Relaxed structures from a DFT study of Si on Mo's site in free-standing monolayer 2H-MoTe2

They can include metastable forms and reference structures, such as a clean host or a free molecule. Learned potentials proposed many of the starting structures, and made any amorphous part.

A slab (Mo35SiTe72, charge +1, net moment 1 μB), relaxed in HSE06:
108
Lattice="21.0747 0 0 -10.5374 18.2512 0 0 0 20" pbc="T T F"
Te 7.056 2.037 8.216
Te 10.546 2.034 8.205
Te 14.046 2.017 8.222
Te 17.551 2.019 8.229
Te -0.036 2.138 8.233
Te 3.577 2.068 8.176
Te -1.76 5.136 8.153
Te 1.789 5.098 8.192
Te 5.293 5.094 8.216
Te 8.799 5.079 8.209
Te 12.305 5.072 8.215
Te 15.813 5.08 8.213
Te -3.513 8.123 8.211
Te 0.01 8.111 8.229
Te 3.523 8.123 8.204
Te 7.036 8.115 8.204
Te 10.546 8.116 8.215
Te 14.055 8.112 8.203
Te -5.26 11.147 8.211
Te 5.255 11.137 8.206
Te 12.307 11.147 8.212
Te -1.756 11.155 8.206
Te 1.747 11.152 8.205
Te 8.771 11.151 8.22
Te -6.976 14.159 8.159
Te -3.513 14.206 8.229
Te -0.01 14.189 8.206
Te 3.493 14.185 8.229
Te 6.958 14.153 8.152
Te 10.528 14.178 8.222
Te -8.712 17.151 8.235
Te -1.746 17.241 8.204
Te 1.729 17.232 8.205
Te 5.19 17.197 8.152
Te -5.234 17.253 8.193
Te 8.711 17.201 8.395
Mo 10.532 0.01 10.001
Mo 3.626 0.064 10.002
Si 1.001 0.585 10.003
Mo 12.293 3.038 10.001
Mo 1.87 3.116 10.001
Mo 5.299 3.06 10.001
Mo 8.805 3.053 10.001
Mo 15.8 3.056 10
Mo -1.818 3.209 10.001
Mo -3.49 6.096 10.001
Mo 0.005 6.055 10.001
Mo 3.525 6.11 10.001
Mo 7.049 6.099 10.001
Mo 10.55 6.088 10.001
Mo 14.062 6.095 10.001
Mo -1.759 9.135 10.001
Mo 1.774 9.133 10
Mo 5.278 9.118 10
Mo 8.779 9.124 10
Mo 12.312 9.125 10.001
Mo 15.801 9.123 10.001
Mo 3.502 12.144 10
Mo 10.547 12.148 10
Mo -7.005 12.178 10.001
Mo -3.509 12.162 10.001
Mo -0.006 12.165 10.001
Mo 6.989 12.173 10
Mo 8.668 15.036 9.999
Mo -8.683 15.075 10.001
Mo -5.297 15.229 10.001
Mo -1.746 15.222 10.001
Mo 1.728 15.212 10
Mo 5.278 15.215 9.999
Mo -3.488 18.249 10.001
Mo 3.492 18.212 10
Mo 6.817 18.219 9.998
Te 8.716 17.204 11.597
Te 7.057 2.037 11.786
Te 10.546 2.034 11.796
Te 14.046 2.017 11.779
Te 17.551 2.017 11.771
Te -0.037 2.139 11.77
Te 3.577 2.068 11.827
Te -1.761 5.136 11.848
Te 1.789 5.099 11.81
Te 5.293 5.094 11.786
Te 8.8 5.079 11.792
Te 12.305 5.072 11.786
Te 15.813 5.079 11.788
Te -3.513 8.123 11.79
Te 0.01 8.111 11.772
Te 3.523 8.124 11.797
Te 7.036 8.116 11.797
Te 10.546 8.116 11.786
Te 14.055 8.111 11.798
Te -5.26 11.146 11.791
Te 5.255 11.138 11.794
Te 12.307 11.147 11.789
Te -1.756 11.155 11.796
Te 1.747 11.152 11.796
Te 8.77 11.151 11.78
Te -6.977 14.159 11.843
Te -3.513 14.206 11.773
Te -0.009 14.189 11.795
Te 3.494 14.185 11.77
Te 6.959 14.154 11.846
Te 10.526 14.178 11.778
Te -8.711 17.151 11.768
Te -1.745 17.241 11.798
Te 1.73 17.232 11.795
Te 5.191 17.197 11.847
Te -5.234 17.253 11.81

A slab (Mo35SiTe72, net moment 2 μB), relaxed in HSE06:
108
Lattice="21.0747 0 0 -10.5374 18.2512 0 0 0 20" pbc="T T F"
Te 8.608 17.137 7.996
Te 6.948 14.124 8.077
Te 5.168 17.206 8.077
Te 10.523 2.031 8.22
Te 14.04 2.03 8.193
Te 17.585 2.081 8.197
Te -1.743 5.124 8.21
Te 8.777 5.067 8.228
Te 12.295 5.074 8.217
Te 15.816 5.096 8.215
Te -3.507 8.125 8.227
Te 3.508 8.093 8.232
Te 7.021 8.097 8.22
Te 10.542 8.111 8.217
Te 14.055 8.115 8.21
Te 1.74 11.137 8.214
Te 5.249 11.122 8.196
Te 8.778 11.144 8.193
Te 12.321 11.149 8.215
Te -5.254 11.152 8.228
Te -1.758 11.153 8.224
Te -6.971 14.179 8.21
Te -0.022 14.189 8.214
Te 3.473 14.173 8.181
Te 10.595 14.189 8.198
Te -1.774 17.242 8.232
Te 1.719 17.236 8.195
Te 3.506 2.024 8.303
Te 7.01 2.03 8.27
Te 1.759 5.027 8.295
Te 5.263 5.056 8.27
Te 0.009 8.098 8.259
Te -3.52 14.21 8.259
Te -5.304 17.261 8.295
Te -0.062 2.004 8.417
Te -8.833 17.196 8.416
Mo 8.681 15.124 9.838
Mo 6.901 18.208 9.838
Mo 5.269 15.209 9.916
Mo 10.531 0.002 10.007
Mo 12.294 3.035 9.993
Mo 8.79 3.05 10.027
Mo 15.793 3.051 9.975
Mo -3.498 6.105 10.018
Mo 7.037 6.087 10.027
Mo 10.538 6.084 10.006
Mo 14.055 6.095 10.002
Mo -1.757 9.138 10.023
Mo 1.77 9.13 10.023
Mo 5.267 9.119 10.007
Mo 8.775 9.129 9.993
Mo 12.306 9.125 10.002
Mo 15.802 9.123 10.01
Mo -6.999 12.17 10.018
Mo -3.502 12.161 10.023
Mo -0.004 12.165 10.009
Mo 3.505 12.155 9.982
Mo 7.002 12.173 9.962
Mo 10.539 12.151 9.975
Mo -1.746 15.219 10.023
Mo 1.742 15.209 9.982
Mo 3.506 18.228 9.962
Mo 3.57 0.053 10.141
Mo 5.268 3.042 10.08
Mo 1.831 3.066 10.141
Mo -1.803 3.206 10.069
Mo -0.012 6.073 10.06
Mo 3.517 6.102 10.051
Mo -8.662 15.087 10.069
Mo -5.283 15.204 10.06
Mo -3.495 18.246 10.051
Si 0.718 0.414 10.343
Te 8.998 17.363 11.302
Te 17.543 1.958 11.717
Te 3.531 14.206 11.738
Te 7.015 14.231 11.735
Te 10.468 14.213 11.716
Te 5.295 17.211 11.735
Te 7.06 2.032 11.835
Te 10.556 2.028 11.798
Te 14.056 2.007 11.762
Te 5.29 5.099 11.835
Te 8.798 5.079 11.811
Te 12.301 5.065 11.783
Te 15.802 5.06 11.782
Te -3.521 8.13 11.805
Te 0.007 8.136 11.813
Te 3.526 8.138 11.823
Te 7.034 8.128 11.798
Te 10.537 8.12 11.783
Te 14.046 8.11 11.799
Te -5.257 11.137 11.805
Te -1.746 11.16 11.813
Te 1.766 11.169 11.795
Te 5.272 11.169 11.773
Te 8.766 11.169 11.762
Te 12.283 11.155 11.783
Te -3.488 14.189 11.813
Te 0.018 14.196 11.795
Te -1.727 17.235 11.823
Te 1.771 17.233 11.773
Te 3.563 2.057 11.943
Te 1.779 5.122 11.872
Te -1.79 5.162 11.889
Te -6.961 14.12 11.89
Te -5.213 17.231 11.872
Te -0.048 2.251 12.004
Te -8.612 17.084 12.004

A slab (Mo35SiTe72), relaxed in HSE06:
108
Lattice="21.0747 0 0 -10.5374 18.2512 0 0 0 20" pbc="T T F"
Te -6.932 14.125 8.02
Te -8.601 17.2 7.994
Te 12.299 11.152 8.143
Te -3.476 14.18 8.146
Te -5.214 17.241 8.097
Te 7.042 2.045 8.182
Te 10.555 2.033 8.2
Te 14.07 2.027 8.242
Te 3.541 2.114 8.158
Te 15.818 5.043 8.242
Te 1.763 5.074 8.228
Te 5.278 5.105 8.205
Te 8.791 5.081 8.185
Te 12.303 5.067 8.197
Te -3.498 8.073 8.2
Te -0.001 8.073 8.23
Te 3.507 8.117 8.191
Te 7.025 8.119 8.183
Te 10.538 8.117 8.19
Te 14.058 8.095 8.181
Te -5.251 11.122 8.17
Te -1.742 11.126 8.176
Te 1.751 11.14 8.192
Te 5.247 11.144 8.204
Te 8.754 11.162 8.173
Te 0.014 14.184 8.188
Te 3.5 14.2 8.223
Te 6.93 14.159 8.16
Te 10.473 14.234 8.166
Te -1.726 17.237 8.158
Te 1.763 17.239 8.201
Te 17.582 2.007 8.283
Te -1.737 4.973 8.275
Te 5.284 17.253 8.283
Te 0.125 1.856 8.43
Te 8.756 17.174 8.406
Mo -8.632 15.192 9.767
Mo 3.618 0.085 9.876
Mo -7.025 12.196 9.919
Mo -3.498 12.159 9.945
Mo 10.545 12.164 9.921
Mo -5.281 15.19 9.886
Mo -3.484 18.231 9.937
Mo 5.286 3.062 9.974
Mo 8.794 3.055 9.971
Mo 12.298 3.053 10
Mo -3.503 6.075 10.017
Mo 0.008 6.05 10.033
Mo 3.516 6.123 9.998
Mo 7.048 6.105 9.981
Mo 10.545 6.087 9.977
Mo 14.041 6.089 9.994
Mo -1.765 9.12 9.988
Mo 1.764 9.126 9.993
Mo 5.268 9.115 9.983
Mo 8.772 9.145 9.968
Mo 12.311 9.145 9.956
Mo 15.809 9.105 9.97
Mo -0.005 12.152 9.976
Mo 3.488 12.158 9.993
Mo 7.003 12.179 9.984
Mo 8.594 15.091 10.02
Mo -1.749 15.215 9.951
Mo 1.741 15.216 9.994
Mo 5.263 15.177 10.033
Mo -0.001 18.243 9.978
Mo 3.475 18.246 10.025
Mo 17.486 0.053 10.136
Mo 15.815 3.03 10.056
Mo 19.273 3.001 10.127
Mo 1.86 3.103 10.055
Si 20.322 0.368 10.401
Te -8.98 17.395 11.3
Te 10.603 14.266 11.626
Te 7.042 2.011 11.737
Te 10.547 8.134 11.744
Te -5.281 11.173 11.719
Te 8.807 11.177 11.743
Te 12.302 11.189 11.723
Te -3.535 14.205 11.706
Te -7.033 14.252 11.703
Te -5.282 17.22 11.691
Te 3.586 1.999 11.778
Te 10.527 2.027 11.766
Te 14.016 2.03 11.811
Te -1.766 5.084 11.841
Te 1.803 5.126 11.833
Te 5.292 5.086 11.764
Te 8.792 5.075 11.767
Te 12.285 5.083 11.783
Te 15.791 5.096 11.801
Te -3.519 8.122 11.783
Te -0.004 8.117 11.779
Te 3.52 8.132 11.79
Te 7.039 8.124 11.77
Te 14.044 8.132 11.765
Te 1.737 11.149 11.782
Te 5.254 11.134 11.767
Te -1.771 11.158 11.763
Te -0.028 14.187 11.759
Te 3.467 14.177 11.791
Te -1.771 17.228 11.754
Te 1.713 17.229 11.798
Te 5.18 17.216 11.845
Te 17.514 2.058 11.934
Te 6.935 14.105 11.869
Te 0.078 2.209 12.006
Te 8.555 17.038 12.003

A slab (Mo35SiTe72, net moment 4 μB), relaxed in HSE06:
108
Lattice="21.0747 0 0 -10.5374 18.2512 0 0 0 20" pbc="T T F"
Te 6.904 14.111 8.09
Te 5.135 17.175 8.09
Te 10.538 2.037 8.223
Te 14.048 2.024 8.215
Te 1.775 5.078 8.246
Te 8.796 5.078 8.231
Te 12.309 5.076 8.236
Te 15.823 5.088 8.23
Te -1.746 5.162 8.167
Te -3.51 8.127 8.238
Te 3.514 8.107 8.227
Te 7.033 8.107 8.223
Te 10.55 8.122 8.236
Te 14.059 8.117 8.22
Te -5.254 11.148 8.238
Te 1.734 11.14 8.217
Te 5.242 11.117 8.214
Te -1.759 11.152 8.226
Te 8.777 11.154 8.215
Te 12.318 11.159 8.23
Te -6.94 14.158 8.168
Te -0.023 14.183 8.218
Te 3.454 14.162 8.205
Te 8.602 17.134 8.208
Te -5.253 17.25 8.246
Te -1.76 17.241 8.227
Te 1.712 17.233 8.214
Te 3.548 2.049 8.253
Te 7.04 2.036 8.254
Te 17.588 2.041 8.263
Te -0.054 2.087 8.333
Te 5.283 5.079 8.254
Te 0.011 8.114 8.257
Te -3.505 14.204 8.257
Te 10.561 14.211 8.263
Te -8.758 17.161 8.332
Mo 8.573 15.055 9.924
Mo 6.788 18.148 9.924
Mo 10.522 0.011 10.014
Mo 12.299 3.031 10.009
Mo 5.292 3.055 10.048
Mo 8.804 3.056 10.025
Mo 15.784 3.059 10.001
Mo -1.781 3.287 10.045
Mo -3.48 6.102 10.025
Mo 0.002 6.077 10.042
Mo 3.52 6.107 10.036
Mo 7.048 6.097 10.025
Mo 10.548 6.09 10.018
Mo 14.069 6.103 10.017
Mo -1.755 9.141 10.027
Mo 1.774 9.134 10.024
Mo 5.271 9.106 10.014
Mo 8.774 9.136 10.009
Mo 12.32 9.133 10.017
Mo 15.802 9.123 10.023
Mo 3.488 12.143 9.999
Mo 10.541 12.14 10.001
Mo -6.993 12.186 10.025
Mo -3.499 12.161 10.027
Mo -0.009 12.162 10.017
Mo 6.987 12.17 9.985
Mo -8.582 15.066 10.045
Mo -5.273 15.214 10.042
Mo -1.74 15.221 10.024
Mo 1.723 15.201 9.999
Mo 5.231 15.188 9.96
Mo -3.489 18.247 10.036
Mo 3.496 18.217 9.985
Mo 3.617 0.04 10.072
Si 0.95 0.549 10.148
Mo 1.843 3.113 10.072
Te 8.843 17.273 11.368
Te 17.57 1.969 11.716
Te 10.49 14.231 11.716
Te 7.062 2.037 11.819
Te 10.554 2.033 11.809
Te 14.057 2.005 11.783
Te 5.295 5.098 11.819
Te 8.804 5.083 11.814
Te 12.311 5.068 11.794
Te 15.818 5.067 11.799
Te -3.515 8.129 11.811
Te 0.014 8.131 11.805
Te 3.525 8.128 11.822
Te 7.038 8.123 11.81
Te 10.544 8.127 11.794
Te 14.054 8.114 11.818
Te -5.255 11.142 11.811
Te 5.258 11.145 11.785
Te -1.75 11.157 11.821
Te 1.751 11.158 11.809
Te 8.764 11.171 11.782
Te 12.297 11.165 11.799
Te -3.489 14.197 11.806
Te 0.001 14.189 11.809
Te 3.489 14.182 11.767
Te 6.942 14.17 11.818
Te -1.736 17.239 11.822
Te 1.743 17.232 11.785
Te 5.205 17.178 11.818
Te 3.572 2.062 11.878
Te -0.047 2.193 11.872
Te 1.786 5.117 11.853
Te -1.765 5.178 11.91
Te -6.936 14.134 11.91
Te -8.662 17.114 11.872
Te -5.214 17.24 11.853

A slab (Mo35SiTe72), relaxed in HSE06:
108
Lattice="21.0747 0 0 -10.5374 18.2512 0 0 0 20" pbc="T T F"
Te 8.596 17.13 7.99
Te 6.947 14.124 8.078
Te 5.169 17.206 8.079
Te 10.523 2.033 8.226
Te 14.043 2.031 8.204
Te 17.586 2.076 8.21
Te -1.745 5.127 8.215
Te 8.777 5.068 8.237
Te 12.296 5.074 8.226
Te 15.817 5.097 8.223
Te -3.506 8.125 8.237
Te 3.508 8.093 8.24
Te 7.022 8.097 8.226
Te 10.542 8.112 8.226
Te 14.056 8.115 8.22
Te 1.741 11.137 8.22
Te 5.25 11.121 8.202
Te 8.78 11.147 8.204
Te 12.323 11.15 8.223
Te -5.254 11.152 8.237
Te -1.757 11.153 8.232
Te -6.969 14.176 8.214
Te -0.021 14.19 8.22
Te 3.475 14.173 8.19
Te 10.591 14.193 8.21
Te -1.774 17.243 8.239
Te 1.72 17.237 8.202
Te 3.504 2.023 8.311
Te 7.009 2.03 8.277
Te 1.756 5.027 8.303
Te 5.262 5.055 8.277
Te 0.01 8.099 8.266
Te -3.518 14.21 8.266
Te -5.306 17.258 8.303
Te -0.067 1.999 8.431
Te -8.839 17.193 8.431
Mo 8.669 15.116 9.847
Mo 6.889 18.203 9.848
Mo 5.276 15.213 9.921
Mo 10.532 0.005 10.014
Mo 8.79 3.049 10.034
Mo 12.293 3.035 10.002
Mo 15.796 3.056 9.986
Mo -3.498 6.104 10.028
Mo 7.036 6.088 10.034
Mo 10.539 6.085 10.014
Mo 14.056 6.094 10.012
Mo -1.755 9.139 10.031
Mo 1.771 9.132 10.03
Mo 5.27 9.118 10.014
Mo 8.774 9.129 10.002
Mo 12.306 9.127 10.012
Mo 15.803 9.123 10.02
Mo -7 12.169 10.028
Mo -3.5 12.162 10.031
Mo -0.001 12.166 10.016
Mo 3.506 12.154 9.988
Mo 7 12.178 9.97
Mo 10.545 12.152 9.986
Mo -1.744 15.219 10.03
Mo 1.741 15.211 9.988
Mo 3.509 18.225 9.97
Mo 3.571 0.051 10.149
Mo 5.268 3.042 10.087
Mo 1.829 3.066 10.149
Mo -1.802 3.217 10.079
Mo -0.014 6.076 10.068
Mo 3.516 6.101 10.057
Mo -8.65 15.082 10.079
Mo -5.282 15.201 10.068
Mo -3.496 18.246 10.057
Si 0.717 0.414 10.351
Te 8.992 17.359 11.308
Te 17.546 1.953 11.723
Te 3.532 14.207 11.74
Te 7.009 14.229 11.747
Te 10.464 14.221 11.721
Te 5.29 17.207 11.747
Te 7.059 2.031 11.842
Te 10.555 2.028 11.807
Te 14.057 2.006 11.769
Te 5.289 5.098 11.842
Te 8.797 5.079 11.818
Te 12.301 5.064 11.792
Te 15.804 5.062 11.794
Te -3.519 8.131 11.814
Te 0.009 8.138 11.821
Te 3.526 8.138 11.829
Te 7.034 8.127 11.807
Te 10.536 8.121 11.792
Te 14.047 8.11 11.808
Te -5.255 11.137 11.814
Te -1.744 11.161 11.82
Te 1.767 11.17 11.803
Te 5.272 11.168 11.78
Te 8.766 11.171 11.769
Te 12.286 11.156 11.795
Te -3.485 14.19 11.821
Te 0.02 14.196 11.803
Te -1.727 17.236 11.829
Te 1.77 17.233 11.78
Te 3.563 2.057 11.95
Te 1.778 5.122 11.879
Te -1.789 5.166 11.904
Te -6.957 14.118 11.904
Te -5.213 17.23 11.879
Te -0.048 2.25 12.01
Te -8.612 17.084 12.01

A slab (Mo35SiTe72, charge -1, net moment 1 μB), relaxed in r2SCAN+rVV10:
108
Lattice="21.2375 0 0 -10.6187 18.3922 0 0 0 20" pbc="T T F"
Te 8.689 17.278 8.006
Te 7.008 14.235 8.079
Te 5.213 17.343 8.079
Te 10.605 2.045 8.212
Te 14.151 2.047 8.188
Te 17.717 2.1 8.182
Te 8.843 5.106 8.222
Te 12.39 5.113 8.209
Te 15.94 5.133 8.211
Te -1.761 5.166 8.211
Te -3.534 8.193 8.212
Te 0.006 8.166 8.244
Te 3.532 8.157 8.222
Te 7.074 8.161 8.212
Te 10.623 8.174 8.209
Te 14.165 8.178 8.207
Te -5.29 11.235 8.212
Te -1.77 11.239 8.214
Te 1.752 11.224 8.201
Te 5.286 11.208 8.182
Te 8.848 11.232 8.188
Te 12.416 11.238 8.211
Te -7.025 14.284 8.211
Te -3.544 14.314 8.244
Te -0.022 14.298 8.201
Te 3.498 14.281 8.168
Te 10.677 14.293 8.182
Te -1.789 17.372 8.222
Te 1.731 17.365 8.182
Te 3.524 2.034 8.298
Te 7.061 2.043 8.256
Te 1.769 5.079 8.269
Te 5.299 5.094 8.256
Te -5.336 17.385 8.269
Te -0.068 2.033 8.39
Te -8.892 17.317 8.39
Mo 8.774 15.25 9.839
Mo 6.976 18.365 9.838
Mo 5.298 15.32 9.914
Mo 8.853 3.068 10.022
Mo 12.386 3.061 9.991
Mo 15.923 3.069 9.975
Mo 3.538 6.145 10.044
Mo 7.084 6.133 10.022
Mo 10.62 6.131 10.005
Mo 14.162 6.139 10.001
Mo -3.527 6.172 10.015
Mo -5.305 9.199 10.009
Mo -1.773 9.21 10.019
Mo 1.779 9.204 10.018
Mo 5.304 9.192 10.003
Mo 8.844 9.196 9.991
Mo 12.397 9.194 10.001
Mo 3.528 12.248 9.977
Mo -7.037 12.252 10.015
Mo -3.529 12.252 10.019
Mo -0.002 12.26 10.004
Mo 7.046 12.26 9.957
Mo 10.619 12.255 9.975
Mo -1.758 15.331 10.018
Mo 1.752 15.323 9.977
Mo -3.528 18.384 10.044
Mo -0.007 18.389 10.003
Mo 3.522 18.364 9.957
Mo 3.602 0.016 10.122
Mo 1.815 3.112 10.122
Mo 5.31 3.066 10.07
Mo -1.832 3.218 10.064
Mo -0.001 6.132 10.052
Mo -8.749 15.196 10.064
Mo -5.309 15.325 10.052
Si 0.755 0.436 10.305
Te 9.098 17.514 11.28
Te 17.677 1.972 11.736
Te 3.554 14.314 11.742
Te 7.074 14.341 11.725
Te 10.546 14.322 11.736
Te 5.338 17.348 11.725
Te 7.106 2.044 11.836
Te 10.635 2.04 11.799
Te 14.165 2.019 11.761
Te 5.323 5.132 11.835
Te 8.861 5.116 11.811
Te 12.396 5.103 11.789
Te 15.93 5.098 11.784
Te -3.546 8.198 11.814
Te 0.005 8.202 11.815
Te 3.548 8.199 11.821
Te 7.084 8.19 11.799
Te 10.617 8.183 11.79
Te 14.158 8.174 11.799
Te -5.292 11.222 11.814
Te -1.757 11.247 11.814
Te 12.38 11.246 11.784
Te 1.778 11.256 11.798
Te 5.308 11.255 11.776
Te 8.831 11.258 11.761
Te -3.513 14.296 11.815
Te 0.018 14.304 11.798
Te -1.744 17.366 11.821
Te 1.783 17.362 11.776
Te 3.572 2.063 11.916
Te -1.803 5.203 11.878
Te 1.788 5.163 11.876
Te -7.015 14.229 11.878
Te -5.254 17.359 11.876
Te -0.053 2.262 11.993
Te -8.687 17.215 11.994

A slab (Mo35SiTe72, charge -1, net moment 1 μB), relaxed in r2SCAN+rVV10:
108
Lattice="21.2375 0 0 -10.6187 18.3922 0 0 0 20" pbc="T T F"
Te 1.778 5.186 8.142
Te -5.239 17.338 8.142
Te 3.521 2.033 8.241
Te 7.079 2.033 8.212
Te 10.619 2.044 8.202
Te 14.154 2.034 8.218
Te 17.69 2.049 8.209
Te 5.301 5.114 8.212
Te 8.846 5.107 8.213
Te 12.391 5.109 8.207
Te 15.937 5.119 8.217
Te -1.778 5.172 8.169
Te -3.54 8.196 8.195
Te -0.001 8.189 8.221
Te 3.543 8.192 8.205
Te 7.079 8.175 8.202
Te 10.621 8.177 8.207
Te 14.162 8.176 8.205
Te -5.291 11.228 8.195
Te -1.76 11.245 8.199
Te 1.766 11.245 8.196
Te 5.295 11.231 8.197
Te 8.838 11.24 8.218
Te 12.402 11.242 8.217
Te -7.028 14.266 8.169
Te -3.527 14.296 8.221
Te 0.003 14.299 8.197
Te 3.535 14.302 8.224
Te 7.041 14.271 8.168
Te 10.62 14.295 8.209
Te -1.753 17.364 8.206
Te 1.755 17.362 8.197
Te 5.261 17.354 8.168
Te -0.001 2.133 8.291
Te -8.772 17.325 8.292
Te 8.812 17.349 8.301
Si 0.015 0.008 10.001
Mo 10.624 0.002 10
Mo 17.552 0 10
Mo 5.318 3.07 10
Mo 8.852 3.055 10
Mo 12.378 3.065 10
Mo 15.926 3.069 10
Mo -1.853 3.208 10
Mo 1.813 3.261 10
Mo 0.014 6.128 10
Mo 7.071 6.139 10
Mo 10.621 6.132 10
Mo 14.159 6.138 10
Mo -3.519 6.178 10
Mo 3.517 6.154 10
Mo -5.302 9.2 10
Mo -1.782 9.214 10
Mo 1.777 9.217 10
Mo 5.314 9.2 10
Mo 8.844 9.188 10
Mo 12.395 9.192 10
Mo -3.529 12.242 10
Mo 3.531 12.242 10
Mo -7.028 12.255 10
Mo 0.005 12.264 10
Mo 7.035 12.258 10
Mo 10.62 12.258 10
Mo -8.767 15.183 10
Mo 8.776 15.201 10
Mo -5.305 15.34 10
Mo -1.748 15.322 10
Mo 1.749 15.329 10
Mo 5.322 15.334 10
Mo -6.888 18.331 10
Mo -3.531 18.361 10
Mo 3.515 18.355 10
Te -0.001 2.132 11.708
Te -8.772 17.324 11.708
Te 8.811 17.348 11.701
Te 3.521 2.033 11.759
Te 7.079 2.033 11.788
Te 10.619 2.044 11.798
Te 14.154 2.034 11.782
Te 17.69 2.05 11.791
Te 5.301 5.114 11.788
Te 8.846 5.107 11.787
Te 12.392 5.109 11.792
Te 15.937 5.119 11.782
Te -1.778 5.172 11.83
Te -3.54 8.196 11.805
Te -0.001 8.189 11.779
Te 3.543 8.192 11.794
Te 7.079 8.175 11.798
Te 10.621 8.177 11.792
Te 14.162 8.176 11.794
Te -5.291 11.228 11.805
Te -1.761 11.245 11.8
Te 1.766 11.245 11.803
Te 5.295 11.231 11.803
Te 8.838 11.24 11.782
Te 12.402 11.242 11.783
Te -7.028 14.266 11.831
Te -3.527 14.296 11.779
Te 0.003 14.299 11.803
Te 3.535 14.302 11.776
Te 7.041 14.271 11.832
Te 10.62 14.295 11.791
Te -1.753 17.364 11.794
Te 1.755 17.362 11.803
Te 5.261 17.354 11.832
Te 1.777 5.185 11.858
Te -5.239 17.338 11.858

A slab (Mo35SiTe72, charge -1, net moment 1 μB), relaxed in HSE06:
108
Lattice="21.0747 0 0 -10.5374 18.2512 0 0 0 20" pbc="T T F"
Te 8.623 17.146 8.026
Te 6.939 14.117 8.063
Te 5.158 17.202 8.063
Te 10.524 2.032 8.207
Te 14.044 2.032 8.185
Te 17.587 2.086 8.193
Te -1.744 5.141 8.198
Te 8.778 5.068 8.218
Te 12.299 5.076 8.208
Te 15.822 5.099 8.209
Te -3.505 8.133 8.213
Te 0.008 8.106 8.243
Te 3.506 8.094 8.219
Te 7.022 8.098 8.208
Te 10.545 8.114 8.208
Te 14.059 8.117 8.205
Te -5.246 11.149 8.213
Te 1.738 11.137 8.197
Te 5.244 11.118 8.18
Te 8.782 11.147 8.186
Te -1.755 11.154 8.211
Te 12.327 11.153 8.209
Te -6.958 14.17 8.198
Te -3.513 14.205 8.243
Te -0.023 14.187 8.197
Te 3.465 14.168 8.163
Te 10.6 14.187 8.194
Te -1.774 17.24 8.219
Te 1.713 17.233 8.179
Te 3.501 2.021 8.292
Te 7.009 2.028 8.254
Te 1.756 5.042 8.268
Te 5.261 5.056 8.254
Te -5.293 17.251 8.268
Te -0.065 2.023 8.39
Te -8.818 17.184 8.39
Mo 8.675 15.125 9.828
Mo 6.899 18.201 9.828
Mo 6.991 12.168 9.945
Mo 5.25 15.199 9.902
Mo 3.496 18.221 9.944
Mo 10.529 0.001 9.992
Mo 8.788 3.047 10.012
Mo 12.292 3.036 9.981
Mo 15.795 3.054 9.966
Mo -3.496 6.127 10.008
Mo -0.002 6.089 10.044
Mo 3.513 6.101 10.034
Mo 7.033 6.087 10.012
Mo 10.54 6.085 9.995
Mo 14.057 6.095 9.993
Mo -5.264 9.128 10.001
Mo -1.756 9.143 10.011
Mo 1.768 9.136 10.008
Mo 5.266 9.118 9.992
Mo 8.776 9.127 9.981
Mo 12.307 9.126 9.993
Mo -6.979 12.161 10.008
Mo -3.498 12.159 10.011
Mo -0.001 12.167 9.994
Mo 3.498 12.152 9.966
Mo 10.543 12.152 9.966
Mo -5.265 15.205 10.044
Mo -1.741 15.215 10.008
Mo 1.736 15.205 9.966
Mo -3.497 18.243 10.033
Mo 3.583 0.026 10.112
Mo 5.271 3.043 10.06
Mo 1.815 3.09 10.112
Mo -1.804 3.23 10.057
Mo -8.642 15.075 10.057
Si 0.725 0.419 10.293
Te 9.028 17.38 11.266
Te 14.058 2.003 11.743
Te 17.545 1.955 11.705
Te 8.764 11.174 11.743
Te 3.522 14.201 11.723
Te 7.006 14.225 11.717
Te 10.465 14.217 11.705
Te 5.285 17.206 11.717
Te 7.055 2.03 11.817
Te 10.555 2.026 11.783
Te 5.285 5.095 11.817
Te 8.796 5.078 11.794
Te 12.303 5.064 11.771
Te 15.81 5.062 11.769
Te -3.517 8.139 11.799
Te 0.009 8.143 11.799
Te 3.524 8.137 11.804
Te 7.032 8.128 11.783
Te 10.537 8.123 11.771
Te 14.051 8.112 11.785
Te -5.247 11.136 11.799
Te -1.741 11.162 11.799
Te 1.765 11.17 11.782
Te 5.267 11.167 11.756
Te 12.289 11.161 11.77
Te -3.481 14.188 11.799
Te 0.019 14.195 11.782
Te -1.729 17.234 11.804
Te 1.767 17.229 11.756
Te 3.549 2.049 11.901
Te 1.776 5.125 11.858
Te -1.786 5.179 11.877
Te -6.945 14.115 11.877
Te -5.211 17.227 11.858
Te -0.047 2.25 11.974
Te -8.613 17.086 11.973
